Relaxed surfaces of Ti2W3C3 (R-3m)

Miller indices refer to the conventional cell with roughly a = 3.0 Å, c = 36.5 Å. A slab's termination, or an adsorbate's site, needn't be the most stable one. Unless it was free, the lattice is the bulk crystal's, which may come from another functional.

A (10-14) slab (15 C, 10 Ti and 15 W atoms), relaxed in r2SCAN with the first 14 atoms held:
40
Lattice="2.9653 0 0 0 12.7899 0 0 0 27.5523" pbc="T T F"
Ti 1.483 0.074 11.788
C 0 1.559 12.264
W 0 7.756 12.319
W 1.483 2.971 12.76
C 1.483 9.168 12.815
Ti 0 10.653 13.29
W 1.483 5.707 13.776
C 1.483 12.102 13.776
Ti 0 0.762 14.262
C 1.483 2.247 14.738
W 1.483 8.443 14.793
W 0 3.659 15.234
C 0 9.856 15.289
Ti 1.483 11.34 15.765
C 1.483 7.545 7.855
W 0 6.091 7.956
Ti 0 9.078 8.371
C 1.483 10.576 8.683
Ti 0 11.978 9.247
W 1.483 4.306 9.489
C 1.483 0.757 9.604
W 1.483 7.029 10.009
W 0 2.035 10.231
C 0 8.49 10.342
Ti 1.483 9.948 10.818
C 0 11.402 11.238
W 0 5.025 11.582
W 0 6.39 15.97
C 0 0.013 16.315
Ti 1.483 1.467 16.734
C 0 2.924 17.211
W 0 9.38 17.322
W 1.483 4.386 17.543
C 1.483 10.657 17.948
W 1.483 7.109 18.063
Ti 0 12.227 18.305
C 1.483 0.839 18.87
Ti 0 2.337 19.181
W 0 5.324 19.596
C 1.483 3.87 19.697

A (10-17) slab (30 C, 20 Ti and 30 W atoms), relaxed in r2SCAN:
80
Lattice="5.9306 0 0 -1.4826 13.7026 0 0 0 26.2873" pbc="T T F"
C -0.012 7.026 8.235
C 2.977 7.019 8.243
W 1.499 2.906 8.358
W 1.478 5.661 8.509
Ti 1.484 8.583 8.464
Ti 4.448 8.581 8.473
C 0.001 10.084 8.456
C 2.966 10.077 8.456
W 4.453 5.612 8.583
Ti 1.49 11.548 8.708
Ti 4.442 11.547 8.707
C 2.968 13.175 8.664
C 0.001 13.141 8.799
W 0.01 0.809 9.14
W 2.961 0.804 9.139
W -0.021 3.933 10.092
W 2.993 3.939 10.106
W -0.003 6.872 10.503
W 2.973 6.868 10.516
C 1.483 8.35 10.544
C 4.451 8.36 10.558
Ti 0.001 9.857 10.69
Ti 2.965 9.853 10.694
C 1.487 11.34 10.786
C 4.445 11.341 10.787
Ti 0.001 12.797 11.037
Ti 2.966 12.79 11.042
C 0.011 0.614 11.156
C 2.959 0.616 11.156
W 1.484 2.11 11.412
W 4.453 2.081 11.414
W 1.485 5.124 12.115
W 4.452 5.133 12.168
W 1.484 8.124 12.677
W 4.446 8.139 12.69
C 0.001 9.602 12.8
C 2.962 9.607 12.798
Ti 1.483 11.093 12.98
Ti 4.447 11.097 12.979
C 2.965 12.58 13.136
C 0 12.579 13.151
Ti 0.001 0.36 13.308
Ti 2.965 0.364 13.307
C 1.486 1.85 13.489
C 4.447 1.854 13.488
W 0.002 3.318 13.597
W 2.964 3.333 13.611
W -0.004 6.323 14.119
W 2.963 6.332 14.173
W 2.964 9.346 14.875
W -0.005 9.375 14.873
C 1.489 10.841 15.131
C 4.437 10.842 15.131
Ti -0.001 12.369 15.245
Ti 2.964 12.362 15.25
C 0.003 0.115 15.5
C 2.96 0.116 15.502
Ti 1.483 1.604 15.593
Ti 4.447 1.599 15.598
C -0.003 3.097 15.729
C 2.965 3.107 15.743
W 1.475 4.589 15.771
W 4.451 4.585 15.784
W 1.455 7.518 16.182
W 4.469 7.524 16.195
W 4.438 10.648 17.147
W 1.487 10.652 17.148
C 2.964 12.018 17.488
C -0.003 11.984 17.623
Ti 1.475 13.612 17.579
Ti 4.453 13.613 17.58
W -0.005 5.844 17.704
C 1.482 1.379 17.831
C 4.447 1.372 17.831
Ti 0 2.875 17.814
Ti 2.964 2.874 17.823
W 2.97 5.795 17.779
W 2.949 8.551 17.929
C 1.471 4.437 18.045
C 4.46 4.431 18.052

A (1 0 -1 10) slab (30 C, 20 Ti and 30 W atoms), relaxed in r2SCAN:
80
Lattice="5.9306 0 0 0 15.0044 0 0 0 23.296" pbc="T T F"
C 0.112 5.923 7.201
C 3.078 5.923 7.201
C 0.086 9.105 7.189
C 3.052 9.105 7.189
C 0.058 12.332 7.198
C 3.023 12.332 7.198
Ti 1.59 7.541 7.312
Ti 4.555 7.541 7.312
Ti 1.547 10.619 7.319
Ti 4.512 10.619 7.319
W 1.604 4.501 7.522
W 4.569 4.501 7.522
W 1.523 13.713 7.473
W 4.488 13.713 7.473
W 0.653 1.799 7.661
W 3.618 1.799 7.661
W 0.133 5.966 9.441
W 3.098 5.966 9.441
C 1.598 7.491 9.394
C 4.563 7.491 9.394
Ti 0.084 9.051 9.402
Ti 3.049 9.051 9.402
C 1.534 10.599 9.381
C 4.5 10.599 9.381
W 2.884 0.258 9.54
W 5.85 0.258 9.54
Ti 0.015 12.119 9.498
Ti 2.98 12.119 9.498
C 1.443 13.707 9.466
C 4.409 13.707 9.466
W 2.641 3.196 9.581
W 5.606 3.196 9.581
W 1.6 7.472 11.513
W 4.566 7.472 11.513
C 0.096 8.975 11.537
C 3.061 8.975 11.537
W 1.484 4.596 11.595
W 4.449 4.596 11.595
Ti 1.53 10.545 11.566
Ti 4.495 10.545 11.566
C 0.001 12.098 11.595
C 2.967 12.098 11.595
Ti 1.438 13.651 11.624
Ti 4.403 13.651 11.624
C 2.872 0.217 11.654
C 5.837 0.217 11.654
W 1.367 1.721 11.678
W 4.333 1.721 11.678
W 0.327 5.996 13.61
W 3.293 5.996 13.61
W 2.835 3.226 13.75
W 5.8 3.226 13.75
W 0.083 8.935 13.65
W 3.049 8.935 13.65
C 1.524 10.489 13.725
C 4.49 10.489 13.725
Ti 2.953 12.077 13.693
Ti 5.918 12.077 13.693
Ti 2.884 0.141 13.788
Ti 5.849 0.141 13.788
C 1.37 1.701 13.797
C 4.335 1.701 13.797
C 1.433 13.598 13.81
C 4.399 13.598 13.81
W 2.315 7.393 15.529
W 5.28 7.393 15.529
W 1.364 4.692 15.669
W 4.329 4.692 15.669
W 1.445 10.483 15.718
W 4.41 10.483 15.718
Ti 1.378 1.651 15.878
Ti 4.343 1.651 15.878
Ti 1.421 13.577 15.872
Ti 4.386 13.577 15.872
C 2.882 0.088 16.002
C 5.847 0.088 16.002
C 2.855 3.269 15.99
C 5.821 3.269 15.99
C 2.91 11.865 15.993
C 5.875 11.865 15.993

A (20-25) slab (27 C, 18 Ti and 27 W atoms), relaxed in r2SCAN with the first 27 atoms held:
72
Lattice="2.9653 0 0 -1.4826 25.0149 0 0 0 27.3676" pbc="T T F"
C 1.483 0.439 11.792
C 1.483 10.342 11.81
C 0 15.552 11.774
Ti 0 1.834 12.419
W 1.483 6.803 12.424
Ti 0 11.772 12.43
W 1.483 16.908 12.407
W 0 21.713 12.442
C 1.483 3.264 13.039
C 1.483 13.167 13.057
C 1.483 23.069 13.075
W 0 4.62 13.672
W 1.483 9.425 13.707
Ti 0 14.561 13.684
W 1.483 19.53 13.69
Ti 0 24.499 13.695
C 0 0.879 14.322
C 0 10.781 14.34
C 1.483 15.991 14.304
Ti 1.483 2.273 14.949
W 0 17.347 14.937
W 0 7.242 14.955
Ti 1.483 12.212 14.96
W 1.483 22.152 14.972
C 0 3.703 15.569
C 0 13.606 15.587
C 0 23.509 15.605
Ti 0 10.681 7.462
C 1.483 12.016 7.828
W 0 20.461 7.959
C 1.483 21.92 7.991
Ti 0 13.461 8.581
Ti 0 23.403 8.658
W 1.483 8.32 8.983
C 1.483 14.934 9.057
C 1.483 24.868 9.12
C 0 9.751 9.266
W 1.483 18.514 9.288
Ti 1.483 1.186 9.825
W 0 16.172 9.813
Ti 1.483 11.2 9.9
W 1.483 21.202 10.082
C 0 2.721 10.311
W 0 6.263 10.371
C 0 12.651 10.463
C 0 22.634 10.555
W 1.483 3.931 11.035
Ti 1.483 14.01 11.16
Ti 1.483 24.034 11.181
W 0 8.974 11.266
W 0 19.055 11.418
W 1.483 5.106 16.036
W 0 19.99 15.959
Ti 1.483 15.015 16.196
W 0 10.153 16.341
Ti 0 0.108 16.372
C 0 16.415 16.824
C 1.483 1.486 16.962
W 1.483 7.884 16.982
C 1.483 11.34 17.091
W 1.483 17.837 17.315
Ti 0 2.925 17.466
W 0 22.817 17.538
Ti 0 12.859 17.56
C 1.483 4.398 18.139
W 0 5.863 18.141
W 1.483 20.439 18.122
C 1.483 23.879 18.199
C 1.483 14.181 18.26
Ti 0 15.626 18.725
C 1.483 17.084 19.405
W 0 18.532 19.473
